Relaxed structures from a DFT study of randomly placed interstitial H atoms in CoSi2 (Fm-3m); 12.1 per 100 lattice sites

They can include metastable forms, forms that only their symmetry keeps from distorting, and reference structures, such as a clean host or a free molecule. Many lattices were held, and may come from another functional. Learned potentials proposed many of the starting structures, and made any amorphous part.

A periodic cell (69 Co, 25 H and 138 Si atoms), relaxed in PBEsol with the lattice free:
232
Lattice="5.3112 -8.1255 8.0427 -10.5858 -8.0963 -2.6759 7.9516 -8.1134 -10.7014" pbc="T T T"
Si -1.344 -14.858 -12.059
Co -0.02 -16.196 -10.707
Co 2.642 -13.583 -10.666
Co -2.648 -13.48 -10.715
Co 5.268 -10.838 -10.611
H -5.298 -13.42 -9.617
Si -1.295 -14.777 -9.44
Si -1.258 -12.184 -9.402
Si -1.281 -17.517 -9.313
Si 1.32 -17.549 -9.345
Si 3.919 -14.989 -9.349
Si -3.9 -14.87 -9.339
Si 1.324 -14.917 -9.329
Si 1.344 -12.274 -9.283
Si 3.898 -12.166 -9.333
Si 6.632 -12.079 -9.272
Si 3.949 -9.529 -9.349
Si 6.595 -9.444 -9.315
Co 5.342 -13.564 -8.094
Co -5.312 -13.442 -8.142
Co -2.568 -10.813 -8.077
H 3.726 -8.101 -8.057
Co -0.015 -18.869 -7.977
Co 2.647 -16.271 -7.983
Co -2.54 -16.13 -7.959
Co 0.007 -13.555 -8.003
Co 2.625 -10.858 -7.962
Co 8.047 -10.797 -8.003
H 9.523 -10.789 -8.013
H -1.064 -16.093 -7.932
Co 5.199 -8.095 -7.941
H 5.37 -10.817 -6.951
Si 1.385 -20.185 -6.759
Si -1.259 -12.166 -6.755
Si -4.023 -12.093 -6.783
Si -1.229 -9.546 -6.758
Si 4.023 -17.612 -6.696
Si 1.328 -14.9 -6.669
Si 4.007 -14.922 -6.696
Si 6.656 -14.905 -6.685
Si -3.971 -14.772 -6.695
Si 3.943 -12.281 -6.703
Si 6.721 -12.261 -6.691
Si -6.628 -12.061 -6.748
Si -3.825 -9.431 -6.749
Si 6.723 -9.359 -6.67
Si -1.296 -17.582 -6.582
Si 1.33 -17.548 -6.621
Si 1.335 -12.236 -6.644
Si 9.307 -12.202 -6.577
Si 1.326 -9.556 -6.6
Si 3.876 -9.479 -6.601
Si 3.852 -6.705 -6.629
Si -1.312 -14.751 -6.543
Co 5.361 -10.8 -5.475
H 1.634 -21.593 -5.359
Co 5.346 -16.252 -5.366
Co -5.265 -10.664 -5.387
H -5.452 -9.197 -5.385
Co 2.692 -18.91 -5.343
Co -0.004 -16.178 -5.279
H 8.981 -16.227 -5.265
Co 2.673 -13.588 -5.333
Co 7.994 -13.532 -5.307
Co -2.696 -13.344 -5.327
H -2.648 -11.872 -5.324
Co 0.009 -10.889 -5.322
H -0.962 -8.181 -5.315
Co 2.587 -8.093 -5.314
H 1.566 -5.289 -5.311
Co -2.445 -8.125 -5.249
H 5.327 -13.503 -4.343
Si 6.651 -20.457 -4.093
Si 6.686 -17.547 -4.073
Si 11.902 -14.929 -4.083
Si 3.948 -12.079 -4.107
Si 6.715 -12.057 -4.056
Si 4.013 -20.298 -4.035
Si 1.347 -17.554 -4.003
Si 4.05 -17.628 -4.01
Si -1.335 -17.527 -3.977
Si 3.952 -14.987 -4.045
Si 6.72 -14.959 -4.039
Si 1.37 -14.901 -3.961
Si -3.986 -14.812 -4.012
Si -1.342 -14.812 -3.982
Si 1.358 -12.214 -4.013
Si -6.59 -12.095 -4.019
Si 9.306 -12.149 -3.96
Si 1.317 -9.469 -4.002
Si 4.001 -9.427 -4.037
Si 6.641 -9.422 -4.016
Si 3.976 -6.71 -4.036
Si 1.324 -3.896 -3.968
Si 1.371 -20.166 -3.938
Si 9.252 -17.706 -3.927
Si 9.314 -14.785 -3.914
Si -1.252 -12.209 -3.896
Si -4.05 -12.12 -3.918
Si -1.221 -9.656 -3.869
Si -3.915 -9.527 -3.904
Si -6.618 -9.438 -3.855
Si -3.928 -6.766 -3.898
Si 1.341 -6.799 -3.936
Si -1.201 -6.596 -3.905
H -2.468 -8.141 -3.766
Co 5.335 -13.483 -2.872
H 6.947 -19.062 -2.733
Co 5.473 -19.006 -2.719
Co -0.018 -18.885 -2.667
Co 13.158 -16.216 -2.652
Co -2.67 -16.147 -2.68
Co -5.342 -13.489 -2.658
Co 10.745 -13.463 -2.656
Co 2.673 -10.796 -2.743
Co 5.303 -8.054 -2.722
Co 2.693 -5.317 -2.719
Co 2.726 -16.303 -2.583
Co 8.008 -16.23 -2.638
Co 0.06 -13.539 -2.634
Co -2.635 -10.88 -2.588
Co -7.946 -10.772 -2.645
Co 7.943 -10.785 -2.647
Co -5.246 -8.124 -2.633
Co 0.006 -8.127 -2.615
Co -2.635 -5.419 -2.601
H -0.109 -5.381 -1.555
Si 4.141 -14.892 -1.464
Si 6.662 -14.773 -1.452
Si 4.032 -12.076 -1.489
Si 1.413 -20.19 -1.368
Si 4.137 -17.692 -1.367
Si -1.333 -17.494 -1.378
Si 9.31 -14.766 -1.361
Si 1.42 -12.193 -1.358
Si 6.596 -12.119 -1.377
Si 1.328 -9.577 -1.389
Si 3.949 -9.386 -1.38
Si 6.603 -9.405 -1.353
Si -9.273 -9.345 -1.403
Si 1.396 -6.684 -1.427
Si 3.968 -6.726 -1.355
Si -1.471 -3.928 -1.382
Si 1.432 -3.923 -1.424
Si 1.296 -17.639 -1.335
Si 6.707 -17.632 -1.335
Si -4.024 -14.854 -1.326
Si -1.3 -14.872 -1.327
Si 1.366 -14.82 -1.337
Si -3.979 -12.195 -1.273
Si -1.307 -12.228 -1.283
Si -6.609 -12.124 -1.314
Si 9.284 -12.132 -1.339
Si -3.954 -9.489 -1.277
Si -1.287 -9.538 -1.265
Si -6.605 -9.449 -1.271
Si -1.379 -6.866 -1.292
Si -6.633 -6.783 -1.338
Si -3.954 -6.801 -1.261
Si -4.014 -4.102 -1.279
Si 1.21 -1.337 -1.278
Si 11.902 -14.919 -1.234
H 2.714 -16.298 -1.109
Co 2.902 -13.54 -0.059
H 4.379 -13.444 -0.078
Co 5.235 -10.744 -0.055
H 1.061 -8.077 -0.053
Co 0.014 -5.305 -0.082
Co 0.1 -16.203 -0.011
Co 5.424 -16.24 -0.023
H 6.907 -16.236 0.002
Co -2.654 -13.569 0.032
Co 7.906 -13.478 -0.031
Co 0.076 -10.916 0.019
Co -5.294 -10.798 0.05
Co 2.539 -8.073 -0.03
H -0.038 -3.827 -0.037
Co -2.615 -8.183 0.063
H -5.305 -13.495 1.095
H -2.637 -5.494 1.131
Si -1.307 -17.543 1.168
Si 6.595 -12.036 1.234
Si -3.954 -14.978 1.326
Si -1.377 -14.94 1.286
Si 1.535 -14.926 1.268
Si 1.385 -12.346 1.255
Si -3.896 -12.117 1.338
Si 9.175 -12.056 1.309
Si 1.327 -9.492 1.33
Si 3.895 -9.46 1.312
Si 6.573 -9.402 1.297
Si -1.232 -6.845 1.319
Si 3.93 -6.744 1.32
Si 1.407 -4.082 1.342
Si 4.107 -14.873 1.363
Si 6.647 -14.837 1.355
Si -1.263 -12.261 1.358
Si -6.678 -12.067 1.352
Si 4.013 -12.072 1.4
Si -3.941 -9.508 1.401
Si -1.273 -9.537 1.355
Si 1.325 -6.675 1.387
H 0.059 -15.213 2.64
Co -5.316 -13.54 2.568
Co 7.891 -10.735 2.631
H -2.508 -17.815 2.672
Co -2.674 -16.348 2.688
Co 0.077 -13.738 2.655
Co 5.399 -13.444 2.719
H 1.058 -10.976 2.672
Co -2.565 -10.877 2.697
Co 2.538 -10.906 2.695
Co 0.053 -8.122 2.67
Co 5.186 -8.127 2.656
Co 2.649 -5.383 2.712
Si 6.492 -9.46 3.947
Si -4.021 -14.902 3.979
Si -1.286 -12.265 3.99
Si -3.968 -12.19 3.999
Si 3.959 -12.149 4.043
Si -1.282 -9.506 4.009
Si 1.286 -9.51 4.028
Si 3.888 -9.479 4.018
Si 3.861 -6.85 4.013
Si 1.309 -6.713 3.98
Si -1.371 -14.961 4.08
Si 1.319 -12.316 4.101
Co -2.685 -13.588 5.299
Co 0.016 -10.906 5.356
Co 5.231 -10.767 5.382
Co 2.506 -8.142 5.391
Si 3.894 -9.459 6.733

A periodic cell (69 Co, 25 H and 138 Si atoms), relaxed in PBEsol with the lattice free:
232
Lattice="8.0768 8.054 -5.3286 -10.7425 8.027 -2.665 0.0077 8.026 13.2911" pbc="T T T"
Si -4.023 14.751 -6.686
Si -1.369 14.851 -6.612
H 3.825 10.721 -5.268
H -5.416 12.347 -5.337
Co -2.678 13.447 -5.332
Co 0.029 10.752 -5.163
Si 4.021 6.659 -3.978
Si -1.408 9.335 -3.994
Si -4.029 9.419 -4.044
Si 6.686 9.394 -3.965
Si -1.404 12.156 -3.957
Si 1.456 12.167 -3.974
Si -4.049 14.709 -3.98
Si -1.32 14.768 -4.025
Si 1.34 14.767 -4.035
Si 1.44 9.329 -3.943
Si 4.038 9.303 -3.91
Si -6.804 12.056 -3.912
Si -3.978 12.096 -3.948
Si 4.027 12.169 -3.938
H 0.034 10.76 -3.691
Co 2.641 5.315 -2.681
Co -5.337 8.035 -2.734
Co 5.367 7.987 -2.666
Co 0.026 8.062 -2.67
Co -2.687 10.718 -2.677
Co 2.735 10.742 -2.666
Co 0.003 13.441 -2.697
Co -2.701 16.066 -2.704
H -8.027 9.13 -2.573
Co -8.057 10.605 -2.614
Co -5.391 13.37 -2.649
Si -6.708 6.721 -1.373
Si -4.002 6.731 -1.366
Si -3.992 9.369 -1.365
Si -1.324 9.395 -1.354
Si 4.13 12.038 -1.387
Si -1.352 12.081 -1.355
Si 1.282 12.055 -1.415
Si -4.052 14.743 -1.355
Si -1.407 14.725 -1.411
Si 1.444 14.688 -1.414
Si -1.284 17.308 -1.429
Si -1.326 4.032 -1.301
Si 1.346 4 -1.312
Si -3.927 4.165 -1.304
Si -1.275 6.693 -1.322
Si 1.347 6.696 -1.321
Si 4.01 6.672 -1.337
Si -6.597 9.347 -1.286
Si 6.632 9.305 -1.321
Si -9.501 9.388 -1.261
Si 1.372 9.393 -1.337
Si 4.04 9.378 -1.309
Si -6.7 12.028 -1.321
Si -4.018 12.068 -1.325
Si -4.001 17.403 -1.332
H -1.059 18.749 -0.066
Co -2.778 2.701 0.049
Co 0.027 5.312 0.021
Co -5.359 5.414 -0.032
Co -2.649 8.013 -0.045
Co 2.7 8.044 -0.005
Co -8.043 8.052 -0.037
Co -5.333 10.704 0.001
Co 0.015 10.75 -0.029
Co 5.397 10.718 0.026
H 2.706 11.796 -0.012
Co 2.704 13.267 -0.004
Co -8.036 13.381 -0.021
Co -2.683 13.461 -0.002
H 0.037 14.496 -0.044
Co 0.064 15.968 -0.004
Co -5.343 16.086 0.028
Co -2.531 18.715 -0.02
H -2.687 10.675 1.018
Si -1.213 9.226 1.205
Si -1.246 12.213 1.242
Si 1.506 17.372 1.203
Si -3.991 6.703 1.285
Si -1.323 6.662 1.319
Si 1.376 6.681 1.309
Si 4.043 6.714 1.341
Si -9.346 9.305 1.333
Si -4.064 9.284 1.259
Si -6.698 9.368 1.306
Si 1.366 9.378 1.318
Si 4.044 9.369 1.337
Si -6.714 12.02 1.3
Si 6.772 12.045 1.329
Si -9.341 12.096 1.316
Si -4.059 12.118 1.255
Si 4.074 14.625 1.252
Si -6.72 14.717 1.307
Si -3.916 17.346 1.321
Si -1.358 17.287 1.33
Si -1.337 4.013 1.352
Si 1.344 3.994 1.364
Si 1.307 12.034 1.402
Si 4.112 12.011 1.419
Si -1.393 14.748 1.405
Si 1.481 14.712 1.399
Si -4.026 14.752 1.352
Si -1.276 20.142 1.356
Co -2.569 10.698 2.489
Co -2.674 5.382 2.641
Co -5.367 7.995 2.621
Co 0.04 7.999 2.646
Co -8.044 10.681 2.637
H -1.093 10.655 2.573
Co -5.386 13.373 2.604
Co 0.069 18.594 2.601
Co -2.609 21.475 2.644
Co 2.678 10.701 2.702
Co 5.427 13.4 2.679
Co 0.051 13.465 2.692
H 4.304 16.002 2.71
Co 2.832 16.087 2.705
H 0.141 17.121 2.651
Co -0.05 2.673 2.774
Co -2.661 16.066 2.838
H 5.426 10.738 3.71
Si -3.969 9.269 3.826
Si -3.968 12.096 3.821
Si -6.699 9.333 3.943
Si -6.704 12.025 3.932
Si -9.382 12.088 3.888
Si 6.863 12.13 3.945
Si -6.548 17.398 3.909
Si -1.341 20.022 3.893
Si -3.986 20.116 3.937
Si -1.417 4.079 4.024
Si -4.053 6.629 3.963
Si -1.324 6.682 3.957
Si 1.357 6.682 3.989
Si -1.351 9.257 3.98
Si 1.342 9.337 3.97
Si 3.969 9.303 3.995
Si 1.33 12.042 4.004
Si -1.328 12.108 3.963
Si 3.976 12.105 3.976
Si -6.669 14.639 3.985
Si -4.111 14.654 3.978
Si -1.21 14.722 4.05
Si 1.406 14.774 4.031
Si 6.733 14.771 4
Si -4.037 17.512 3.993
Si 4.075 14.65 4.085
Si 1.494 17.439 4.093
Si -1.284 17.458 4.094
H -0.026 2.652 4.246
H -2.718 15.992 4.308
H -3.762 10.669 5.119
Co -5.235 10.702 5.208
Co -0.072 10.674 5.244
Co 5.444 10.75 5.185
Co -0.024 5.365 5.307
Co -2.744 7.971 5.271
Co -8.067 13.371 5.296
Co -2.689 13.371 5.266
Co 2.663 13.371 5.344
Co -5.358 16.073 5.299
Co -2.65 18.8 5.312
Co -0.095 21.427 5.321
H -1.567 21.464 5.319
Co 2.682 7.987 5.417
Co 5.35 16.08 5.353
Co 2.728 18.952 5.377
Co 0.108 16.158 5.455
H 2.716 10.601 6.324
H -2.57 16.104 6.348
Si 1.214 9.363 6.541
Si -6.739 11.98 6.522
Si -1.366 6.69 6.644
Si -4 9.35 6.633
Si -1.448 9.335 6.557
Si -1.374 11.956 6.566
Si -3.968 12.071 6.614
Si 1.229 12.084 6.602
Si 4.121 12.109 6.587
Si -4.119 14.646 6.622
Si -1.344 14.648 6.557
Si -6.705 14.703 6.621
Si 6.675 14.688 6.632
Si -9.381 14.765 6.611
Si 4.022 17.375 6.632
Si -6.692 17.451 6.586
Si -4.099 17.512 6.61
Si -3.946 20.154 6.584
Si 1.257 6.638 6.669
Si 1.416 14.671 6.7
Si 4.034 14.723 6.667
Si 1.465 17.544 6.729
Si -1.307 17.584 6.695
Si -1.329 20.083 6.749
Si 1.287 20.165 6.746
H 2.687 8.137 6.884
H -0.068 16.103 6.92
Co 2.675 10.706 7.795
Co -2.713 16.076 7.819
Co -7.973 16.097 7.936
Co -5.382 18.901 7.928
Co -0.044 8.118 7.982
Co -2.681 10.692 7.967
Co -5.417 13.245 7.971
Co -0.104 13.373 7.964
Co 5.391 13.381 7.955
Co 2.714 16.051 7.982
H -0.07 9.589 8.077
H -1.571 13.323 8.084
H -5.392 11.781 8.15
Si 3.941 12.065 9.183
Si -9.312 14.774 9.217
Si -6.612 17.436 9.22
Si 1.44 9.394 9.316
Si -6.89 12.026 9.317
Si 1.325 12.024 9.27
Si -3.847 12.085 9.313
Si -6.701 14.705 9.293
Si -4 14.714 9.255
Si 1.334 14.704 9.3
Si -1.332 14.833 9.332
Si -1.429 9.354 9.395
Si -4.016 9.478 9.398
Si -1.307 11.955 9.37
H -5.381 12.359 10.487
Co 0.018 10.678 10.646
Co -2.596 13.429 10.613
H -0.096 8.047 11.743
Si 1.39 9.412 11.905
Si -1.434 9.46 11.986
Co -0.017 8.084 13.216

A periodic cell (69 Co, 25 H and 138 Si atoms), relaxed in PBEsol with the lattice free:
232
Lattice="10.8413 -2.6538 7.978 2.7312 13.3241 -0.0097 -5.4228 2.6472 13.2974" pbc="T T T"
Si 1.283 3.972 1.211
Si 1.312 1.341 1.298
Si 1.406 6.521 1.301
Si 4.021 12.007 1.325
Si 1.291 9.366 1.402
Co 2.656 0.025 2.636
Co -0.005 2.73 2.636
H 2.675 3.714 2.59
Co 2.729 5.184 2.649
Co 5.372 7.996 2.642
Co 2.661 10.67 2.66
H 2.748 8.142 3.743
H 5.426 5.228 3.761
Si -1.273 1.321 3.909
Si 4.08 6.627 3.941
Si 1.321 1.35 3.988
Si 3.931 1.344 3.982
Si 1.468 6.537 3.999
Si 6.751 6.763 4.023
Si 1.272 9.346 3.955
Si 6.746 9.339 3.974
Si 4.143 9.438 3.965
Si 1.366 12.026 3.992
Si 4.043 12.013 3.976
Si 6.699 12.008 3.964
Si 4.014 3.894 4.067
Si 1.277 3.986 4.078
Co 5.44 5.296 5.234
Co 2.758 7.98 5.211
H 0.003 6.897 5.261
Co 8.134 7.984 5.318
Co 0.027 10.646 5.297
Co 5.43 10.685 5.327
Co 2.737 13.34 5.318
Co 5.314 0.041 5.351
Co 2.635 2.676 5.367
Co 0.008 5.432 5.404
Si 9.493 3.994 6.539
Si 6.731 -1.312 6.635
Si 9.494 1.319 6.578
Si 6.765 1.351 6.615
Si 4.046 4.017 6.649
Si 6.787 3.967 6.59
Si 6.772 6.623 6.638
Si 9.41 6.586 6.61
Si 4.11 6.655 6.634
Si 1.478 9.343 6.561
Si 4.1 9.32 6.641
Si 6.764 9.268 6.574
Si 9.465 9.4 6.565
Si 1.396 11.985 6.633
Si 6.713 12.079 6.62
Si -1.248 1.333 6.742
Si 1.336 1.333 6.683
Si 3.986 1.361 6.686
Si -1.303 3.963 6.683
Si 1.361 4.02 6.723
Si 1.473 6.705 6.723
Si 4.07 12.003 6.658
Si -1.345 6.697 6.752
Co 8.13 0.009 7.899
Co 5.412 2.697 7.926
Co 10.831 2.695 7.869
Co 8.127 5.263 7.932
H 6.608 10.601 7.944
Co 13.515 10.672 7.94
Co 2.654 0.011 8.041
H 11.962 5.312 7.951
Co 2.753 5.361 8.002
Co 5.463 7.967 7.964
H 9.268 8.023 8.026
Co 10.739 7.972 7.952
Co 0.079 8.07 7.986
H 0.115 9.542 7.976
Co 2.746 10.646 7.988
Co 8.079 10.676 7.97
Co 0.082 13.331 7.971
Co 0.036 2.686 8.061
H 5.382 -0.038 9.039
Si 9.525 1.327 9.193
Si 6.78 1.39 9.179
Si 9.403 3.91 9.216
Si 9.59 11.964 9.242
Si -1.286 12.058 9.222
Si 9.49 -1.296 9.281
Si 3.992 1.432 9.26
Si 1.397 4.03 9.343
Si 4.092 4.022 9.316
Si 6.76 3.978 9.301
Si -1.273 6.643 9.321
Si 6.807 6.617 9.305
Si 1.4 6.671 9.347
Si 4.122 6.662 9.329
Si -1.382 9.262 9.275
Si 4.13 9.314 9.3
Si 12.179 9.344 9.273
Si 1.372 11.968 9.327
Si 4.059 11.978 9.342
Si -1.333 1.319 9.353
Si 1.334 1.325 9.369
Si -1.309 3.986 9.375
Si 9.487 6.514 9.358
Si 6.808 9.224 9.374
Si 1.457 9.356 9.386
Si 9.475 9.391 9.367
Si 6.69 12.001 9.355
Co 5.427 0.041 10.507
Co -2.706 2.643 10.645
Co 10.852 5.124 10.64
Co 8.208 7.938 10.643
Co -2.706 7.966 10.578
Co 2.773 8.008 10.639
Co -0.114 10.63 10.647
H -1.582 10.723 10.65
Co 10.875 10.692 10.612
H 8.108 1.065 10.659
Co 8.09 2.539 10.659
Co 2.751 2.689 10.66
H 10.768 3.656 10.75
Co 0.036 5.349 10.74
Co 5.46 5.297 10.671
Co 5.474 10.627 10.652
Co 2.695 13.276 10.749
Si 1.332 1.398 11.914
Si 4.148 1.351 11.897
Si -1.434 6.69 11.95
Si 1.369 9.327 11.946
Si 6.813 12.02 11.947
Si 9.456 12.008 11.868
Si -1.443 1.353 12.017
Si -1.415 3.941 11.979
Si 9.323 3.938 11.978
Si -4.089 3.968 11.958
Si 1.429 3.961 11.984
Si 4.09 4.005 12.007
Si 6.745 3.956 12.006
Si 9.517 6.613 11.96
Si 1.451 6.748 11.973
Si 4.116 6.664 11.964
Si 6.813 6.651 11.957
Si -1.42 9.267 12.005
Si 4.097 9.321 11.951
Si 6.85 9.312 11.957
Si 9.524 9.335 11.957
Si 1.241 11.922 11.988
Si 4.175 11.925 11.981
Si -1.35 14.67 11.969
Si 6.709 1.289 12.065
Si 9.553 1.336 12.057
Si -1.383 12.043 12.058
H 0.018 5.353 12.21
H 2.707 13.217 12.221
Co -0.025 8.009 13.246
Co 8.176 -0.083 13.296
H 2.771 1.565 13.314
Co -0.007 2.657 13.3
Co -2.739 5.311 13.255
Co 8.15 5.309 13.293
Co 2.711 5.369 13.312
Co 5.482 8.008 13.272
Co -2.829 10.641 13.3
Co 2.716 10.659 13.267
Co 8.17 10.711 13.257
H 10.908 11.769 13.279
Co -0.031 13.319 13.327
Co 5.453 13.416 13.275
Co 5.407 2.612 13.466
H 5.454 5.221 14.341
Si 1.28 4.087 14.543
Si -1.315 6.633 14.509
Si 9.49 6.667 14.539
Si 1.236 9.372 14.521
Si 4.193 9.373 14.521
Si 1.228 1.264 14.637
Si -1.405 3.993 14.612
Si 6.949 3.972 14.632
Si 1.33 6.715 14.604
Si 4.025 6.781 14.571
Si 6.879 6.751 14.57
Si -1.397 9.3 14.622
Si 6.848 9.356 14.573
Si 9.553 9.365 14.581
Si -1.401 11.987 14.639
Si 1.328 11.971 14.612
Si 4.072 11.994 14.599
Si 6.814 12.008 14.605
Si 1.318 14.657 14.622
Si 6.898 1.237 14.68
Si 3.892 3.996 14.656
Si 9.484 11.964 14.677
Si 4.046 1.265 14.759
H 5.448 2.815 14.928
H 2.668 9.592 15.716
Co 5.453 5.378 15.81
Co -0.045 5.364 15.923
Co 8.232 8.015 15.903
Co 2.681 8.126 15.907
Co 5.466 10.676 15.919
Co 5.458 -0.017 15.987
Co 8.214 2.635 15.976
H 1.123 2.821 15.961
Co 2.664 13.281 15.95
Co 2.594 2.661 16.074
H 5.51 7.992 16.958
H 5.43 13.467 17.035
Si 4.359 4.031 17.236
Si 6.87 3.974 17.238
H 2.689 4.284 17.231
Si 1.428 6.646 17.199
Si 6.893 6.613 17.169
Si 4.029 6.66 17.172
Si 4.018 9.411 17.22
Si 6.981 9.412 17.152
Si 4.015 11.919 17.238
Si 4.226 1.318 17.317
Si 6.859 1.315 17.29
Si 6.861 11.937 17.267
Si 9.557 11.993 17.296
Si 1.099 1.262 17.377
Si 1.004 4.109 17.393
H 2.666 2.317 17.532
Co 5.468 8.057 18.436
Co 2.74 5.278 18.475
H 5.497 9.536 18.54
Co 5.414 13.299 18.501
Co 5.483 2.671 18.566
Co 8.194 10.672 18.617
Si 6.75 6.606 19.797
Si 4.068 1.332 19.894
Si 6.786 3.983 19.895
Si 6.83 9.417 19.918
Si 6.753 11.995 19.921
